Relaxed structures: P63/mmc Tc(0001) on Fm-3m LaS(100)

16 cells of Tc(0001) on 6 of LaS(100), with [10-10] along [01-3]; the film is strained by +4.6% and −4.7% in the plane and +0.6% along its normal. The learned potential PET-MAD placed the film on the substrate, for up to three pairs of terminations. DFT then relaxed up to 6 Å on each side of the interface, with the rest of the substrate held and the rest of the film rigid, and the same atoms of each slab alone.

The interface (La24S24Tc96), relaxed in r2SCAN+rVV10:
144
Lattice="4.1477 8.2953 0 -8.2953 8.2953 0 0 0 35.84" pbc="T T F"
S -0.001 0.006 6.742
S -4.149 4.153 6.742
S -0.001 4.153 6.742
S -4.149 8.301 6.742
S -0.001 8.301 6.742
S -4.149 12.449 6.742
La -2.076 2.08 6.989
La -6.224 6.227 6.989
La -2.076 6.227 6.989
La 2.072 6.227 6.989
La -6.224 10.375 6.989
La -2.076 10.375 6.989
La 0 0.004 9.786
S -2.076 2.078 9.795
La -4.148 4.152 9.786
La 0 4.152 9.786
S -6.223 6.226 9.795
S -2.076 6.226 9.795
S 2.072 6.226 9.795
La -4.148 8.299 9.786
La 0 8.299 9.786
S -6.224 10.374 9.795
S -2.076 10.374 9.795
La -4.148 12.447 9.786
S -0.004 0.003 12.747
S -0.011 4.139 12.74
S -4.14 4.155 12.71
La -6.213 6.231 12.681
La -2.07 6.225 12.726
La 2.067 6.213 12.681
S 0.002 8.299 12.706
La -6.224 10.372 12.746
La -2.06 10.384 12.733
La 2.066 10.367 12.736
S -4.145 12.444 12.743
S -4.136 8.312 12.754
S -6.149 6.244 15.516
S 2.015 6.195 15.513
La -0.024 4.173 15.714
S -2.082 6.234 15.742
La -4.114 8.298 15.738
La 0.04 8.303 15.66
S -2.083 10.379 15.748
La -0.013 12.424 15.667
La -4.155 12.499 15.722
La -4.117 16.503 15.724
S -2.022 2.05 15.808
S -6.237 10.369 15.819
Tc 1.72 6.054 18.012
Tc -5.923 6.493 18.027
Tc -3.172 5.54 18.174
Tc -1 7.039 18.222
Tc -6.125 9.162 18.23
Tc -1.259 9.657 18.198
Tc 1.217 11.165 18.218
Tc -6.354 11.676 18.227
Tc -0.468 1.863 18.275
Tc -3.733 10.662 18.286
Tc -1.445 12.249 18.322
Tc -4.048 13.271 18.349
Tc -0.64 4.468 18.379
Tc -3.589 8.061 18.438
Tc 1.406 8.586 18.367
Tc -4.306 15.863 18.383
Tc 0.386 3.248 20.329
Tc -2.275 4.282 20.319
Tc -4.81 5.349 20.258
Tc 0.14 5.878 20.297
Tc -5.174 7.894 20.326
Tc -0.206 8.439 20.318
Tc -7.687 8.974 20.341
Tc 2.173 10.001 20.348
Tc -5.326 10.505 20.317
Tc -0.39 11.026 20.291
Tc -5.655 13.104 20.284
Tc -3.224 14.651 20.332
Tc -2.466 6.847 20.352
Tc 2.407 7.354 20.354
Tc -2.728 9.485 20.354
Tc -3.013 12.05 20.362
Tc -0.451 1.882 22.621
Tc -0.71 4.478 22.569
Tc -3.317 5.505 22.607
Tc 1.613 6.023 22.632
Tc -5.89 6.546 22.629
Tc -0.972 7.065 22.602
Tc -3.564 8.105 22.574
Tc 1.364 8.62 22.58
Tc -6.144 9.143 22.606
Tc -1.214 9.665 22.616
Tc -3.818 10.697 22.615
Tc 1.11 11.216 22.612
Tc -6.396 11.736 22.59
Tc -1.475 12.257 22.567
Tc -4.098 13.292 22.579
Tc -4.338 15.879 22.585
Tc 0.341 3.267 24.727
Tc -2.251 4.304 24.727
Tc -4.843 5.34 24.727
Tc 0.082 5.859 24.727
Tc -2.51 6.896 24.727
Tc 2.415 7.414 24.727
Tc -5.103 7.933 24.727
Tc -0.177 8.451 24.727
Tc -7.695 8.97 24.727
Tc -2.77 9.488 24.727
Tc 2.156 10.007 24.727
Tc -5.362 10.525 24.727
Tc -0.436 11.044 24.727
Tc -3.029 12.081 24.727
Tc -5.621 13.117 24.727
Tc -3.288 14.673 24.727
Tc -0.42 1.883 26.94
Tc -0.679 4.475 26.94
Tc -3.272 5.512 26.94
Tc 1.654 6.031 26.94
Tc -5.864 6.549 26.94
Tc -0.939 7.067 26.94
Tc -3.531 8.104 26.94
Tc 1.395 8.623 26.94
Tc -6.123 9.141 26.94
Tc -1.198 9.66 26.94
Tc -3.79 10.697 26.94
Tc 1.135 11.215 26.94
Tc -6.382 11.734 26.94
Tc -1.457 12.252 26.94
Tc -4.049 13.289 26.94
Tc -4.308 15.881 26.94
Tc 0.367 3.266 29.049
Tc -2.225 4.303 29.049
Tc -4.818 5.34 29.049
Tc 0.108 5.858 29.049
Tc -2.485 6.895 29.049
Tc 2.441 7.413 29.049
Tc -5.077 7.932 29.049
Tc -0.151 8.45 29.049
Tc -7.669 8.969 29.049
Tc -2.744 9.487 29.049
Tc 2.182 10.006 29.049
Tc -5.336 10.524 29.049
Tc -0.411 11.043 29.049
Tc -3.003 12.08 29.049
Tc -5.595 13.117 29.049
Tc -3.262 14.672 29.049

The strained slab of P63/mmc Tc(0001) alone (Tc96), relaxed in r2SCAN+rVV10:
96
Lattice="4.1477 8.2953 0 -8.2953 8.2953 0 0 0 24" pbc="T T F"
Tc -0.366 1.858 6.622
Tc -0.625 4.45 6.622
Tc -3.218 5.487 6.622
Tc 1.708 6.005 6.622
Tc -5.81 6.524 6.622
Tc -0.885 7.042 6.622
Tc -3.477 8.079 6.622
Tc 1.448 8.598 6.622
Tc -6.069 9.116 6.622
Tc -1.144 9.634 6.622
Tc -3.736 10.671 6.622
Tc 1.189 11.19 6.622
Tc -6.329 11.708 6.622
Tc -1.403 12.227 6.622
Tc -3.995 13.264 6.622
Tc -4.255 15.856 6.622
Tc 0.371 3.24 8.659
Tc -2.221 4.277 8.659
Tc -4.813 5.314 8.659
Tc 0.112 5.833 8.659
Tc -2.48 6.87 8.659
Tc 2.445 7.388 8.659
Tc -5.072 7.907 8.659
Tc -0.147 8.425 8.659
Tc -7.665 8.944 8.659
Tc -2.739 9.462 8.659
Tc 2.186 9.98 8.659
Tc -5.332 10.499 8.659
Tc -0.406 11.017 8.659
Tc -2.999 12.054 8.659
Tc -5.591 13.091 8.659
Tc -3.258 14.647 8.659
Tc -0.427 1.869 10.959
Tc -0.687 4.461 10.959
Tc -3.279 5.498 10.959
Tc 1.647 6.016 10.959
Tc -5.871 6.535 10.959
Tc -0.946 7.053 10.959
Tc -3.538 8.09 10.959
Tc 1.387 8.609 10.959
Tc -6.13 9.127 10.959
Tc -1.205 9.646 10.959
Tc -3.797 10.683 10.959
Tc 1.128 11.201 10.959
Tc -6.39 11.72 10.959
Tc -1.464 12.238 10.959
Tc -4.057 13.275 10.959
Tc -4.316 15.867 10.959
Tc 0.356 3.259 13.084
Tc -2.236 4.296 13.084
Tc -4.829 5.333 13.084
Tc 0.097 5.851 13.084
Tc -2.496 6.888 13.084
Tc 2.43 7.407 13.084
Tc -5.088 7.925 13.084
Tc -0.163 8.444 13.084
Tc -7.68 8.962 13.084
Tc -2.755 9.481 13.084
Tc 2.17 9.999 13.084
Tc -5.347 10.518 13.084
Tc -0.422 11.036 13.084
Tc -3.014 12.073 13.084
Tc -5.606 13.11 13.084
Tc -3.273 14.665 13.084
Tc -0.405 1.875 15.297
Tc -0.665 4.468 15.297
Tc -3.257 5.505 15.297
Tc 1.668 6.023 15.297
Tc -5.849 6.542 15.297
Tc -0.924 7.06 15.297
Tc -3.516 8.097 15.297
Tc 1.409 8.615 15.297
Tc -6.109 9.134 15.297
Tc -1.183 9.652 15.297
Tc -3.775 10.689 15.297
Tc 1.15 11.208 15.297
Tc -6.368 11.726 15.297
Tc -1.442 12.245 15.297
Tc -4.035 13.281 15.297
Tc -4.294 15.874 15.297
Tc 0.381 3.258 17.407
Tc -2.211 4.295 17.407
Tc -4.803 5.332 17.407
Tc 0.122 5.851 17.407
Tc -2.47 6.888 17.407
Tc 2.455 7.406 17.407
Tc -5.062 7.924 17.407
Tc -0.137 8.443 17.407
Tc -7.655 8.961 17.407
Tc -2.729 9.48 17.407
Tc 2.196 9.998 17.407
Tc -5.322 10.517 17.407
Tc -0.396 11.035 17.407
Tc -2.989 12.072 17.407
Tc -5.581 13.109 17.407
Tc -3.248 14.664 17.407
